Relaxed structures: Fm-3m Ar(110) on P42/mnm MgF2(110)

3 cells of Ar(110) on 3 of MgF2(110), with [1-1-2] along [1-10]; the film is strained by +2.3% and +1.3% in the plane and −1.1% along its normal. The learned potential PET-MAD placed the film on the substrate, for up to three pairs of terminations. DFT then relaxed up to 6 Å on each side of the interface, with the rest of the substrate held and the rest of the film rigid, and the same atoms of each slab alone.

The interface (Ar30F72Mg36), relaxed in r2SCAN+rVV10:
138
Lattice="0 6.4861 0 -9.08 0 0 0 0 51.84" pbc="T T F"
F -6.056 0.006 6.728
F -3.029 0.006 6.728
F -0.003 0.006 6.728
Mg -7.568 0.001 7.878
Mg -4.542 0.001 7.878
Mg -1.515 0.001 7.878
F -7.565 2.018 7.926
F -4.538 2.018 7.926
F -1.512 2.018 7.926
F -7.565 4.469 7.915
F -4.538 4.469 7.915
F -1.511 4.469 7.915
Mg -9.078 3.244 8.133
Mg -6.052 3.244 8.133
Mg -3.025 3.244 8.133
F -6.055 6.482 9.284
F -3.029 6.482 9.284
F -0.002 6.482 9.284
F -6.053 3.248 10.041
F -3.027 3.248 10.041
F 0 3.248 10.041
Mg -6.053 0 11.257
Mg -3.026 0 11.257
Mg 0 0 11.257
F -7.566 1.288 11.29
F -4.54 1.288 11.29
F -1.513 1.288 11.29
Mg -7.567 3.245 11.338
Mg -4.54 3.245 11.338
Mg -1.513 3.245 11.338
F -7.566 5.201 11.295
F -4.539 5.201 11.295
F -1.513 5.201 11.295
F -6.053 3.243 12.588
F -3.027 3.243 12.588
F 0 3.243 12.588
F -6.053 0 13.272
F -3.027 0 13.272
F 0 0 13.272
Mg -7.567 0 14.552
Mg -4.54 0 14.552
Mg -1.513 0 14.552
F -7.567 1.963 14.552
F -4.54 1.963 14.552
F -1.513 1.963 14.552
Mg -6.053 3.243 14.552
Mg -3.027 3.243 14.552
Mg 0 3.243 14.552
F -7.567 4.523 14.552
F -4.54 4.523 14.552
F -1.513 4.523 14.552
F -6.053 0 15.831
F -3.027 0 15.831
F 0 0 15.831
F -6.053 3.243 16.515
F -3.027 3.243 16.515
F 0 3.243 16.515
Mg -6.053 0 17.794
Mg -3.027 0 17.794
Mg 0 0 17.794
F -7.567 1.28 17.794
F -4.54 1.28 17.794
F -1.513 1.28 17.794
Mg -7.567 3.243 17.794
Mg -4.54 3.243 17.794
Mg -1.513 3.243 17.794
F -7.567 5.206 17.794
F -4.54 5.206 17.794
F -1.513 5.206 17.794
F -6.053 3.243 19.074
F -3.027 3.243 19.074
F 0 3.243 19.074
F -6.053 0 19.758
F -3.027 0 19.758
F 0 0 19.758
Mg -7.567 0.001 21.013
Mg -4.54 0.001 21.013
Mg -1.513 0.001 21.015
F -7.567 1.958 21.058
F -4.54 1.958 21.058
F -1.513 1.958 21.055
Mg -6.054 3.244 21.093
Mg -3.027 3.244 21.093
Mg 0 3.245 21.093
F -7.567 4.53 21.054
F -4.54 4.53 21.055
F -1.514 4.53 21.052
F -9.079 0 22.312
F -6.053 0 22.312
F -3.028 6.485 22.313
F -6.053 3.25 23.066
F -3.03 3.248 23.067
F -9.078 3.252 23.067
Mg -6.053 0.004 24.227
Mg -3.025 0.003 24.23
Mg -0.001 0.007 24.229
F -7.566 1.232 24.422
F -4.539 1.231 24.429
F -1.515 1.235 24.404
F -7.568 5.265 24.437
F -4.541 5.265 24.434
F -1.511 5.262 24.416
Mg -7.569 3.248 24.484
Mg -4.538 3.248 24.485
Mg -1.514 3.248 24.484
F -6.054 3.244 25.619
F -0.002 3.235 25.627
F -3.025 3.251 25.627
Ar -1.529 0.084 27.597
Ar -4.621 1.94 28.2
Ar -7.481 4.612 28.166
Ar -1.483 3.289 29.463
Ar -7.707 1.252 29.778
Ar -4.368 5.244 29.838
Ar -3.549 1.558 31.915
Ar -0.562 5.778 31.974
Ar -6.592 3.696 32.059
Ar -6.571 0.416 33.766
Ar -0.518 2.578 33.766
Ar -3.544 4.74 33.766
Ar -3.544 1.497 35.576
Ar -6.571 3.659 35.576
Ar -0.518 5.821 35.576
Ar -6.571 0.416 37.386
Ar -0.518 2.578 37.386
Ar -3.544 4.74 37.386
Ar -3.544 1.497 39.197
Ar -6.571 3.659 39.197
Ar -0.518 5.821 39.197
Ar -6.58 0.404 41.153
Ar -0.527 2.566 41.153
Ar -3.553 4.728 41.153
Ar -3.557 1.47 43.067
Ar -6.583 3.632 43.067
Ar -0.53 5.794 43.067
Ar -6.588 0.399 44.919
Ar -0.534 2.561 44.919
Ar -3.561 4.723 44.919

The strained slab of Fm-3m Ar(110) alone (Ar30), relaxed in r2SCAN+rVV10:
30
Lattice="0 6.4861 0 -9.08 0 0 0 0 30.24" pbc="T T F"
Ar -3.509 1.446 6.715
Ar -6.546 3.611 6.718
Ar -0.486 5.77 6.711
Ar -6.539 0.365 8.581
Ar -0.477 2.533 8.585
Ar -3.501 4.697 8.583
Ar -3.503 1.47 10.484
Ar -6.528 3.632 10.479
Ar -0.473 5.792 10.479
Ar -6.508 0.399 12.376
Ar -0.455 2.561 12.376
Ar -3.482 4.723 12.376
Ar -3.482 1.48 14.186
Ar -6.508 3.642 14.186
Ar -0.455 5.804 14.186
Ar -6.508 0.399 15.996
Ar -0.455 2.561 15.996
Ar -3.482 4.723 15.996
Ar -3.482 1.48 17.807
Ar -6.508 3.642 17.807
Ar -0.455 5.804 17.807
Ar -6.517 0.388 19.763
Ar -0.464 2.55 19.763
Ar -3.49 4.712 19.763
Ar -3.494 1.454 21.677
Ar -6.52 3.616 21.677
Ar -0.467 5.778 21.677
Ar -6.525 0.382 23.529
Ar -0.471 2.544 23.529
Ar -3.498 4.706 23.529
